Relaxed structures: AlAs0.25P0.75/Al0.75Ga0.25As0.5P0.5 on GaAs(001)

Each layer is strained to the substrate's lattice, and an alloy is one quasirandom cell.

Bulk Al0.75Ga0.25As0.5P0.5, strained in its (001) plane (12 Al, 8 As, 4 Ga and 8 P atoms), relaxed in r2SCAN+rVV10:
32
Lattice="7.9917 0 0 0 7.9917 0 0 0 10.9312" pbc="T T T"
Al 7.991 0.053 0.633
Ga 3.997 0.004 0.683
Al 7.944 3.947 0.684
Al 4.046 3.992 0.734
As 1.98 0.016 2.077
As 6.01 0.012 2.075
As 1.984 3.981 2.073
P 6.01 3.982 2.075
Al 6.044 5.944 3.423
Al 1.995 2.002 3.511
Ga 5.994 2.044 3.464
Al 1.945 5.991 3.465
P 4.011 2.011 4.804
P 7.976 2.011 4.809
As 4.009 5.98 4.799
P 7.975 5.979 4.812
Ga 4.046 0.049 6.149
Al 7.942 0.003 6.104
Al 7.986 3.991 6.149
Ga 4.001 3.947 6.188
As 1.984 0.015 7.493
P 6.01 0.015 7.495
P 1.986 3.98 7.489
P 6.006 3.982 7.495
Al 6.039 2 8.832
Al 1.999 5.944 8.832
Al 5.994 5.993 8.787
Al 1.954 2.047 8.877
As 4.011 2.017 10.221
P 7.977 2.016 10.219
As 4.012 5.975 10.225
As 7.976 5.98 10.225

A superlattice of the two layers (42 Al, 18 As, 6 Ga and 30 P atoms), relaxed in r2SCAN:
96
Lattice="7.9917 0 0 0 7.9917 0 0 0 32.5121" pbc="T T T"
Al 7.937 0.003 0.648
Al 4.05 0.028 0.657
Al 4.002 3.97 0.707
Al 7.985 3.991 0.696
As 1.999 0.003 2.002
P 5.992 0.001 2.027
P 1.999 3.994 2.019
P 5.992 3.994 2.028
Al 5.959 2 3.345
Al 2.034 2.037 3.371
Al 2.001 5.956 3.379
Al 5.99 5.991 3.354
P 4.002 2.003 4.716
As 7.986 2.002 4.725
P 4.001 5.988 4.69
P 7.986 5.988 4.687
Al 4.001 4.01 6.032
Al 3.995 7.977 6.024
Al 7.987 4.05 6.067
Al 0.001 7.936 6.06
P 2.005 4.02 7.366
P 5.986 4.021 7.364
P 2.005 7.966 7.365
P 5.986 7.966 7.363
Al 1.997 1.997 8.647
Al 5.994 2.003 8.639
Al 2.004 5.994 8.726
Al 5.988 5.988 8.719
P 4.001 5.988 10.043
P 7.986 5.987 10.049
As 4 2.004 10.053
As 7.986 2.004 10.054
Al 7.989 4.042 11.437
Al 3.998 4.051 11.422
Al 4.033 7.937 11.396
Al 7.953 7.945 11.409
P 2.008 4.024 12.754
P 5.983 4.021 12.752
As 2.006 7.966 12.775
P 5.985 7.965 12.757
Al 5.945 2 14.038
Al 2.049 2.05 14.087
Al 5.99 5.99 14.114
Al 2 5.944 14.165
P 4.013 2.015 15.435
As 7.977 2.016 15.413
P 4.012 5.977 15.458
P 7.974 5.976 15.457
Ga 3.999 0.002 16.756
Al 4.046 3.994 16.799
Al 7.943 4.02 16.821
Al 7.99 7.968 16.767
As 1.996 0.004 18.179
As 5.995 0.001 18.18
As 2.002 3.992 18.174
P 5.991 3.995 18.178
Al 6.024 5.944 19.539
Al 1.997 2.002 19.6
Ga 5.992 2.047 19.558
Al 1.963 5.99 19.578
P 4.009 2.011 20.904
P 7.977 2.011 20.902
As 4.007 5.982 20.927
P 7.975 5.98 20.906
Al 7.943 0.004 22.204
Al 7.986 3.99 22.248
Ga 4.047 0.055 22.262
Ga 4 3.942 22.298
As 1.981 0.017 23.599
P 6.014 0.016 23.6
P 1.982 3.978 23.595
P 6.009 3.98 23.6
Al 6.039 2 24.939
Al 1.998 5.944 24.937
Al 5.995 5.993 24.894
Al 1.952 2.047 24.982
As 4.01 2.016 26.328
P 7.977 2.016 26.322
As 4.012 5.975 26.331
As 7.977 5.98 26.33
Ga 3.997 0.004 27.727
Al 0 0.055 27.668
Al 7.945 3.945 27.718
Al 4.045 3.991 27.773
As 1.975 0.02 29.118
As 6.017 0.015 29.112
As 1.98 3.977 29.111
P 6.015 3.98 29.11
Ga 5.996 2.047 30.51
Al 6.052 5.943 30.453
Al 1.938 5.99 30.497
Al 1.996 2.003 30.56
As 4.011 5.978 31.815
P 4.013 2.014 31.856
P 7.976 2.012 31.863
P 7.974 5.978 31.861
